Relaxed structures from a DFT study of Cu on Ga's site at the Ga core of the 90° Shockley partial in GaAs (F-43m)

They can include metastable forms and reference structures, such as a clean host or a free molecule. Learned potentials proposed many of the starting structures, and made any amorphous part.

The defect in the dipole's cell (As288CuGa287), relaxed in r2SCAN:
576
Lattice="19.6274 -19.6999 0.0151 21.968 19.6999 -0.0305 0 0 16.0337" pbc="T T T"
As 20.425 -16.823 0.011
Ga 22.714 -15.988 0.012
As 15.679 -13.527 0.011
As 22.618 -13.534 0.008
Ga 18.001 -12.705 0.012
As 10.988 -10.231 0.023
As 17.972 -10.247 0.008
Ga 20.291 -9.431 0.006
As 20.329 -6.974 0.005
As 27.205 -6.997 -0.001
Ga 22.644 -6.152 0.002
Ga 29.507 -6.207 0.019
Ga 15.706 -6.133 0
Ga 8.682 -5.988 0.019
As 22.768 -3.691 -0.001
As 29.563 -3.748 0.012
As 8.564 -3.462 0.03
Ga 3.804 -2.856 0.017
Ga 18.181 -2.873 -0.001
Ga 25.086 -2.864 -0.007
As 18.526 -0.426 -0.004
Ga 1.099 0.42 0.021
Ga 7.927 0.438 0.044
As 35.442 2.831 0.004
As 21.143 2.874 -0.006
As 14.336 2.958 -0.01
Ga 16.625 3.726 -0.003
Ga 23.475 3.717 -0.007
Ga 37.754 3.716 -0.011
As 30.604 6.119 0.031
As 16.7 6.165 0.004
As 23.592 6.176 -0.002
Ga 18.995 6.98 -0.002
Ga 25.924 7.001 0.002
Ga 32.941 6.978 0.001
As 12.133 9.393 -0.011
As 19.02 9.429 0.003
As 25.972 9.471 -0.001
Ga 14.428 10.192 0.026
Ga 21.318 10.263 -0.005
Ga 28.305 10.317 0.011
As 21.281 12.719 -0.009
As 28.304 12.805 -0.003
Ga 16.686 13.458 -0.008
Ga 23.586 13.548 -0.011
As 23.467 16.004 -0.02
Ga 18.845 16.798 -0.019
As 3.441 -0.406 0.075
Ga 30.586 3.631 0.085
As 14.404 12.633 0.069
Ga 31.871 -3.018 0.216
Ga 13.868 0.564 0.206
As 32.427 -0.627 0.725
Ga 11.601 0.489 1.332
As 34.72 -0.617 1.743
As 12.215 -3.575 1.804
As 28.79 -0.474 1.948
Ga 24.326 0.429 1.93
As 10.929 2.857 1.905
Ga 8.702 6.998 1.949
As 16.977 -16.814 2.012
Ga 19.282 -15.982 2.016
As 19.168 -13.531 2.013
As 26.04 -13.505 1.989
Ga 14.473 -12.735 2.016
Ga 21.473 -12.711 2.011
As 14.47 -10.255 2.009
As 21.441 -10.257 2.007
As 28.308 -10.269 1.989
Ga 30.616 -9.519 2.002
Ga 9.824 -9.355 2.025
Ga 16.805 -9.428 2.015
Ga 23.742 -9.433 2.007
As 30.607 -7.09 2.008
As 16.847 -6.963 2.017
As 23.773 -6.981 2.005
As 9.857 -6.858 2.02
Ga 19.181 -6.152 2.011
Ga 26.077 -6.179 2.001
Ga 12.22 -6.023 1.974
As 19.309 -3.692 2.012
As 26.17 -3.72 1.997
As 5.017 -3.649 2.033
Ga 35.104 -3.037 2.008
Ga 14.629 -2.865 1.981
Ga 21.644 -2.859 1.999
Ga 28.472 -2.934 2.012
As 15.168 -0.429 2.04
As 21.971 -0.409 1.98
Ga 17.463 0.405 2.014
Ga 39.267 0.433 1.972
As 4.226 2.879 2.001
As 17.709 2.86 2.001
As 24.637 2.877 1.986
Ga 34.153 3.584 2.008
Ga 20.015 3.695 2
Ga 27.009 3.68 1.996
Ga 6.48 3.756 1.971
Ga 13.183 3.76 1.973
As 34.101 6.085 1.995
As 13.252 6.191 2.002
As 20.127 6.152 2.001
As 27.092 6.151 2
Ga 15.559 6.956 2.009
Ga 22.436 6.991 2.001
Ga 29.439 6.964 2.039
As 15.573 9.398 2.025
As 22.477 9.45 2
As 29.472 9.455 2.015
Ga 17.864 10.228 2.008
Ga 24.793 10.283 2.001
As 17.829 12.678 2.007
As 24.772 12.744 1.995
Ga 20.114 13.52 1.997
Ga 27.093 13.592 2.001
As 19.999 15.975 1.985
Ga 22.278 16.817 1.983
As 21.952 19.274 1.985
Ga 32.891 -6.309 2.115
Ga 7.338 -2.762 2.063
Ga 4.641 0.436 2.063
As 31.706 2.778 2.137
As 32.854 -3.876 2.239
As 7.024 -0.312 2.189
Ga 31.033 0.401 2.453
As 11.782 -0.41 3.663
Ga 11.226 -2.823 3.891
As 38.069 -0.429 3.914
Ga 27.645 0.409 3.902
Ga 35.687 0.419 3.88
Ga 9.852 3.791 3.929
As 9.844 6.223 3.946
As 20.433 -16.822 4.019
Ga 22.723 -15.99 4.025
As 15.675 -13.54 4.015
As 22.615 -13.541 4.016
Ga 17.999 -12.716 4.015
Ga 24.906 -12.722 4.01
As 17.975 -10.259 4.013
As 24.866 -10.276 4.008
As 10.985 -10.245 4.024
Ga 27.162 -9.485 3.999
Ga 13.315 -9.389 4.013
Ga 20.293 -9.439 4.012
As 27.163 -7.051 4.005
As 20.334 -6.982 4.009
As 13.344 -6.911 4
Ga 29.47 -6.339 4.011
Ga 22.645 -6.154 4.007
Ga 15.694 -6.113 4.026
Ga 8.68 -5.984 4.025
As 29.462 -3.922 4
As 36.233 -3.771 4.032
As 22.764 -3.698 4
As 15.787 -3.649 4.022
As 8.701 -3.48 4.027
Ga 3.779 -2.87 4.025
Ga 18.162 -2.856 4.014
Ga 25.077 -2.877 3.997
As 3.438 -0.416 4.016
As 25.347 -0.422 3.971
Ga 1.121 0.424 3.995
Ga 14.067 0.39 4.045
Ga 20.86 0.42 4.013
As 28.148 2.834 4.024
As 14.285 2.86 3.963
As 21.151 2.871 4
As 35.411 2.862 3.996
As 7.565 3.001 3.997
Ga 16.58 3.678 4
Ga 23.483 3.705 3.994
Ga 37.751 3.704 3.978
As 16.68 6.132 4.012
As 23.596 6.167 3.999
Ga 12.135 7.002 4.002
Ga 18.98 6.958 4.004
Ga 25.926 6.996 4.002
Ga 32.94 6.961 4.007
As 12.13 9.431 4.008
As 19.012 9.411 4.006
As 25.973 9.465 4.001
Ga 14.438 10.185 4.037
Ga 21.31 10.252 4.004
Ga 28.304 10.315 4.011
As 21.274 12.708 4
As 28.311 12.798 4.001
Ga 16.687 13.477 4.019
Ga 23.577 13.537 3.997
As 23.45 15.991 3.99
Ga 18.846 16.818 3.982
As 18.508 -0.409 4.058
Ga 30.568 3.622 4.131
As 30.596 6.11 4.072
As 14.422 12.615 4.078
Ga 31.67 -3.045 4.243
Ga 8.061 0.612 4.275
As 31.154 -0.639 4.77
Ga 10.305 0.583 5.313
As 28.85 -0.623 5.761
As 34.774 -0.479 5.929
Ga 39.244 0.422 5.928
As 10.938 2.907 5.906
As 16.954 -16.823 6.017
Ga 19.267 -15.995 6.021
As 19.159 -13.541 6.022
As 26.04 -13.503 6.028
Ga 14.511 -12.702 6.023
Ga 21.467 -12.721 6.022
As 21.434 -10.267 6.018
As 28.311 -10.267 6.004
As 14.492 -10.239 6.012
Ga 30.612 -9.493 6.03
Ga 9.822 -9.381 6.03
Ga 16.822 -9.425 6.017
Ga 23.735 -9.444 6.011
As 30.606 -7.061 6.038
As 16.867 -6.968 6.012
As 23.76 -6.995 6.012
As 9.833 -6.893 6.028
Ga 19.197 -6.153 6.013
Ga 26.065 -6.209 6.012
Ga 12.188 -6.058 6.015
As 26.132 -3.761 6.01
As 4.999 -3.694 6.017
As 19.325 -3.697 6.004
As 12.235 -3.574 6.017
Ga 28.428 -3.029 5.985
Ga 21.656 -2.864 6.007
Ga 35.076 -2.944 6.019
Ga 7.313 -2.815 6.011
Ga 14.649 -2.8 6.05
As 21.981 -0.416 6.01
Ga 24.301 0.439 5.994
As 4.227 2.88 6.015
As 17.695 2.859 6.009
As 24.618 2.884 6.007
Ga 13.227 3.704 5.973
Ga 20.011 3.685 6.002
Ga 26.974 3.704 6.001
Ga 34.23 3.698 6.038
Ga 6.489 3.758 6.023
As 20.122 6.145 6.008
As 13.256 6.154 5.991
As 27.077 6.165 6.014
As 34.153 6.161 6.011
Ga 8.706 6.994 5.968
Ga 15.553 6.952 6.017
Ga 22.433 6.977 6.004
Ga 29.42 6.983 6.049
As 15.575 9.395 6.038
As 22.47 9.436 6.007
As 29.459 9.459 6.023
Ga 17.869 10.217 6.012
Ga 24.785 10.261 6.005
As 17.84 12.664 6.01
As 24.753 12.72 6.001
Ga 20.117 13.529 6.002
Ga 27.07 13.552 5.999
As 20.001 15.987 5.991
Ga 22.283 16.827 5.992
As 21.967 19.286 5.964
Ga 32.9 -6.296 6.092
As 6.747 -0.402 6.083
Ga 4.468 0.418 6.052
Ga 17.329 0.412 6.066
As 32.866 -3.86 6.173
As 14.942 -0.348 6.189
As 31.905 2.829 6.152
Ga 32.547 0.446 6.46
As 10.19 -0.4 7.623
Ga 10.822 -2.786 7.917
As 25.505 -0.42 7.935
Ga 27.897 0.421 7.897
Ga 35.925 0.395 7.884
Ga 9.87 3.761 7.925
As 20.425 -16.824 8.027
Ga 22.715 -15.994 8.027
As 15.68 -13.532 8.03
As 22.621 -13.538 8.025
Ga 18.002 -12.71 8.029
Ga 24.903 -12.678 8.018
As 17.975 -10.252 8.025
As 10.983 -10.243 8.041
As 24.88 -10.236 8.018
Ga 13.321 -9.415 8.018
Ga 20.293 -9.433 8.022
Ga 27.187 -9.449 8.011
As 20.334 -6.976 8.021
As 27.206 -6.999 8.019
As 13.365 -6.946 7.997
Ga 22.649 -6.152 8.018
Ga 29.508 -6.207 8.036
Ga 8.604 -6.113 8.037
Ga 15.714 -6.144 8.017
As 36.225 -3.796 8.005
As 8.505 -3.658 8.036
As 15.844 -3.689 8.007
As 22.772 -3.692 8.014
As 29.563 -3.748 8.03
Ga 3.809 -2.866 8.033
Ga 18.199 -2.873 8.013
Ga 25.089 -2.864 8.008
As 18.536 -0.427 8.014
As 38.221 -0.435 7.967
Ga 1.098 0.418 8.035
Ga 20.854 0.421 7.998
As 35.44 2.831 8.021
As 7.625 2.877 7.998
As 21.141 2.871 8.011
As 28.183 2.861 7.983
As 14.36 2.991 8.006
Ga 16.641 3.746 8.014
Ga 23.471 3.71 8.009
Ga 37.753 3.712 8.006
As 30.601 6.114 8.048
As 9.842 6.195 7.965
As 16.711 6.181 8.021
As 23.582 6.165 8.014
Ga 12.139 6.971 7.993
Ga 19.004 6.989 8.014
Ga 25.911 6.982 8.019
Ga 32.939 6.97 8.018
As 12.135 9.403 8.004
As 19.024 9.436 8.02
As 25.949 9.442 8.016
Ga 14.431 10.199 8.042
Ga 21.321 10.265 8.011
Ga 28.275 10.269 8.029
As 21.281 12.72 8.008
As 28.25 12.732 8.013
Ga 16.689 13.461 8.008
Ga 23.584 13.545 8.006
As 23.47 16.001 7.996
Ga 18.845 16.8 7.998
As 3.437 -0.416 8.086
Ga 7.904 0.397 8.062
Ga 30.584 3.628 8.102
As 14.405 12.639 8.085
Ga 31.871 -3.018 8.233
Ga 13.896 0.606 8.269
As 32.426 -0.626 8.742
Ga 11.648 0.595 9.29
As 34.72 -0.616 9.76
As 12.252 -3.567 9.867
Ga 24.328 0.428 9.948
As 10.972 2.913 9.908
As 16.977 -16.816 10.03
Ga 19.281 -15.983 10.032
As 19.169 -13.532 10.03
As 26.043 -13.509 10.006
Ga 14.473 -12.739 10.035
Ga 21.473 -12.711 10.026
As 14.471 -10.26 10.03
As 21.442 -10.258 10.024
As 28.311 -10.276 10.012
Ga 30.617 -9.518 10.02
Ga 16.808 -9.434 10.03
Ga 23.743 -9.432 10.024
As 30.608 -7.089 10.026
As 16.854 -6.969 10.032
As 23.774 -6.98 10.023
As 9.836 -6.884 10.039
Ga 19.187 -6.154 10.026
Ga 26.079 -6.178 10.019
Ga 12.193 -6.047 9.966
As 5.023 -3.667 10.046
As 19.322 -3.694 10.026
As 26.17 -3.719 10.015
Ga 35.103 -3.036 10.026
Ga 21.653 -2.859 10.014
Ga 28.472 -2.933 10.031
Ga 14.695 -2.82 9.99
As 28.789 -0.473 9.966
As 21.975 -0.409 9.998
Ga 17.498 0.407 10.044
Ga 39.268 0.432 9.99
As 4.231 2.873 10.014
As 17.716 2.865 10.018
As 24.636 2.876 10.004
Ga 34.152 3.584 10.028
Ga 20.018 3.697 10.019
Ga 27.008 3.677 10.015
Ga 6.485 3.753 9.972
Ga 13.212 3.809 9.984
As 27.089 6.146 10.018
As 34.099 6.085 10.016
As 13.27 6.228 10.017
As 20.128 6.153 10.019
Ga 8.707 6.987 9.971
Ga 15.574 6.978 10.026
Ga 22.435 6.989 10.019
As 15.582 9.414 10.042
As 22.473 9.447 10.019
As 29.466 9.443 10.033
Ga 17.871 10.237 10.025
Ga 24.788 10.275 10.019
As 17.833 12.685 10.025
As 24.762 12.736 10.014
Ga 20.118 13.524 10.015
Ga 27.082 13.573 10.022
As 20.001 15.977 10.002
Ga 22.281 16.817 9.998
As 21.954 19.274 10.002
Ga 9.822 -9.373 10.05
Ga 32.891 -6.308 10.132
Ga 7.353 -2.806 10.09
As 15.208 -0.405 10.067
Ga 4.631 0.425 10.072
Ga 29.437 6.956 10.059
As 7.007 -0.352 10.193
As 31.705 2.779 10.156
As 32.853 -3.876 10.257
Ga 31.032 0.402 10.471
As 11.753 -0.374 11.62
As 38.07 -0.43 11.932
Ga 27.645 0.409 11.921
Ga 35.688 0.419 11.898
Ga 9.861 3.753 11.947
As 20.433 -16.822 12.034
Ga 22.722 -15.989 12.032
As 15.676 -13.54 12.034
As 22.615 -13.541 12.03
Ga 17.999 -12.715 12.032
Ga 24.906 -12.721 12.023
As 17.975 -10.258 12.031
As 24.866 -10.276 12.025
Ga 27.164 -9.488 12.017
Ga 13.313 -9.373 12.024
Ga 20.293 -9.438 12.028
As 27.163 -7.052 12.024
As 20.334 -6.982 12.027
As 13.339 -6.89 12.004
Ga 29.471 -6.34 12.03
Ga 22.644 -6.153 12.024
Ga 15.695 -6.11 12.029
As 29.462 -3.923 12.019
As 36.233 -3.771 12.049
As 22.764 -3.697 12.02
As 15.806 -3.648 12.031
Ga 3.782 -2.872 12.035
Ga 18.174 -2.855 12.025
Ga 25.077 -2.876 12.016
Ga 11.251 -2.784 11.964
As 3.439 -0.419 12.032
As 25.347 -0.42 11.99
Ga 1.12 0.424 12.012
Ga 14.044 0.393 12.05
Ga 20.873 0.421 12.036
As 28.148 2.835 12.043
As 14.286 2.863 11.971
As 21.154 2.873 12.019
As 35.412 2.862 12.014
As 7.563 2.992 12.001
Ga 16.581 3.68 12.016
Ga 23.485 3.707 12.012
Ga 37.751 3.703 11.996
As 16.681 6.134 12.028
As 9.851 6.195 11.971
As 23.597 6.169 12.018
Ga 12.136 6.999 12.02
Ga 18.981 6.96 12.023
Ga 25.927 6.997 12.019
Ga 32.941 6.965 12.03
As 12.128 9.429 12.027
As 19.013 9.412 12.025
As 25.974 9.467 12.019
Ga 21.311 10.252 12.023
Ga 28.305 10.318 12.029
As 21.275 12.708 12.019
As 28.315 12.801 12.02
Ga 16.687 13.477 12.037
Ga 23.578 13.537 12.016
As 23.452 15.991 12.005
Ga 18.847 16.818 11.998
As 10.986 -10.24 12.05
Ga 8.684 -5.977 12.052
As 8.715 -3.474 12.059
As 18.528 -0.41 12.084
As 30.597 6.112 12.092
Ga 14.437 10.184 12.055
As 14.422 12.614 12.096
Ga 30.568 3.623 12.151
Ga 31.669 -3.045 12.261
Ga 8.005 0.595 12.271
As 31.154 -0.639 12.788
Ga 10.254 0.534 13.288
As 28.851 -0.622 13.779
As 34.773 -0.48 13.945
Ga 39.244 0.421 13.946
As 10.937 2.852 13.945
As 16.955 -16.823 14.034
Ga 19.268 -15.993 14.037
As 19.159 -13.539 14.039
As 26.038 -13.503 14.042
Ga 14.51 -12.692 14.038
Ga 21.466 -12.72 14.036
As 21.432 -10.266 14.035
As 28.311 -10.275 14.021
As 14.489 -10.226 14.025
Ga 30.611 -9.497 14.048
Ga 16.82 -9.418 14.032
Ga 23.733 -9.444 14.027
As 16.86 -6.961 14.026
As 23.759 -6.994 14.03
As 9.861 -6.852 14.049
Ga 19.191 -6.15 14.029
Ga 26.063 -6.208 14.028
Ga 12.21 -5.979 14.019
As 26.13 -3.76 14.028
As 4.994 -3.68 14.035
As 19.32 -3.695 14.025
Ga 28.427 -3.028 14.003
Ga 21.653 -2.864 14.026
Ga 35.076 -2.946 14.036
Ga 7.308 -2.797 14.04
Ga 14.62 -2.832 14.041
As 21.986 -0.415 14.034
Ga 24.304 0.441 14.015
As 4.219 2.888 14.027
As 17.692 2.858 14.025
As 24.621 2.888 14.025
Ga 13.221 3.684 13.986
Ga 20.01 3.687 14.021
Ga 26.977 3.709 14.02
Ga 6.485 3.759 14.027
As 13.249 6.138 14.008
As 20.123 6.146 14.026
As 27.082 6.173 14.031
As 34.155 6.164 14.03
Ga 15.548 6.942 14.033
Ga 8.709 6.983 13.983
Ga 22.436 6.981 14.022
As 22.474 9.44 14.025
As 29.469 9.477 14.041
Ga 17.865 10.213 14.029
Ga 24.791 10.269 14.024
As 17.838 12.661 14.028
As 24.763 12.728 14.021
Ga 20.116 13.527 14.02
Ga 27.082 13.568 14.019
As 20.001 15.986 14.007
Ga 22.283 16.827 14.007
As 21.969 19.287 13.982
Ga 9.828 -9.351 14.056
As 30.605 -7.065 14.057
Ga 32.899 -6.298 14.11
As 12.227 -3.508 14.086
As 6.735 -0.391 14.11
Ga 4.456 0.433 14.069
Ga 17.322 0.412 14.077
Ga 34.232 3.7 14.056
Ga 29.425 6.995 14.069
As 15.571 9.386 14.055
As 32.866 -3.863 14.191
As 14.936 -0.371 14.18
As 31.906 2.83 14.17
Ga 32.548 0.446 14.478
As 10.156 -0.527 15.613
Ga 27.899 0.422 15.914
Ga 35.926 0.394 15.9
Ga 24.901 -12.679 16.034
As 24.878 -10.236 16.033
Ga 13.323 -9.392 16.032
Ga 27.184 -9.447 16.023
As 13.359 -6.923 16.01
As 36.225 -3.799 16.022
As 15.825 -3.679 16.023
Cu 10.866 -2.795 15.958
As 25.507 -0.42 15.954
As 38.221 -0.436 15.983
Ga 20.847 0.423 16.016
As 7.614 2.9 16.014
As 28.186 2.863 16
Ga 9.875 3.745 15.95
As 9.839 6.183 15.983
Ga 12.137 6.96 16.011
